Relaxed surfaces of HOCa2S3In (R-3m)

Miller indices refer to the conventional cell with roughly a = 3.8 Å, c = 69.9 Å. A slab's termination, or an adsorbate's site, needn't be the most stable one. Unless it was free, the lattice is the bulk crystal's, which may come from another functional.

A (0001) slab (4 Ca, 2 H, 2 In, 2 O and 6 S atoms), relaxed in r2SCAN+rVV10:
16
Lattice="3.8187 0 0 -1.9093 3.3071 0 0 0 35.3631" pbc="T T F"
S 0 0 7.333
In 1.909 1.102 8.545
S 0 2.205 10.313
Ca 0 0 12.011
S 1.909 1.102 13.705
Ca 0 2.205 15.412
O 0 0 16.447
H 0 0 17.413
H 1.909 1.102 17.95
O 1.909 1.102 18.916
Ca 0 2.205 19.951
S 0 0 21.658
Ca 1.909 1.102 23.352
S 0 2.205 25.051
In 0 0 26.818
S 1.909 1.102 28.03

A (0001) slab (4 Ca, 2 H, 2 In, 2 O and 6 S atoms), relaxed in r2SCAN+rVV10:
16
Lattice="3.8187 0 0 -1.9093 3.3071 0 0 0 37.6519" pbc="T T F"
H 0 0 7.248
O 0 0 8.21
Ca 1.909 1.102 9.238
S 0 2.205 10.948
Ca 0 0 12.642
S 1.909 1.102 14.341
In 0 2.205 16.108
S 0 0 17.318
S 1.909 1.102 20.333
In 0 2.205 21.544
S 0 0 23.311
Ca 1.909 1.102 25.01
S 0 2.205 26.704
Ca 0 0 28.414
O 1.909 1.102 29.442
H 1.909 1.102 30.404

A (0001) slab (8 Ca, 4 H, 4 In, 4 O and 12 S atoms), relaxed in r2SCAN+rVV10 with the first 18 atoms held:
32
Lattice="3.8187 0 0 -1.9093 3.3071 0 0 0 58.5006" pbc="T T F"
H 0 0 17.429
H 1.909 1.102 17.934
O 1.909 1.102 18.894
Ca 0 2.205 19.918
S 0 0 21.605
Ca 1.909 1.102 23.271
S 0 2.205 24.937
In 0 0 26.676
S 1.909 1.102 27.853
S 0 2.205 30.648
In 0 0 31.824
S 1.909 1.102 33.564
Ca 0 2.205 35.229
S 0 0 36.895
Ca 1.909 1.102 38.583
O 0 2.205 39.606
H 0 2.205 40.566
H 0 0 41.072
S 0 0 7.351
In 1.909 1.102 8.563
S 0 2.205 10.33
Ca 0 0 12.027
S 1.909 1.102 13.72
Ca 0 2.205 15.428
O 0 0 16.463
O 0 0 42.038
Ca 1.909 1.102 43.073
S 0 2.205 44.78
Ca 0 0 46.473
S 1.909 1.102 48.171
In 0 2.205 49.938
S 0 0 51.149
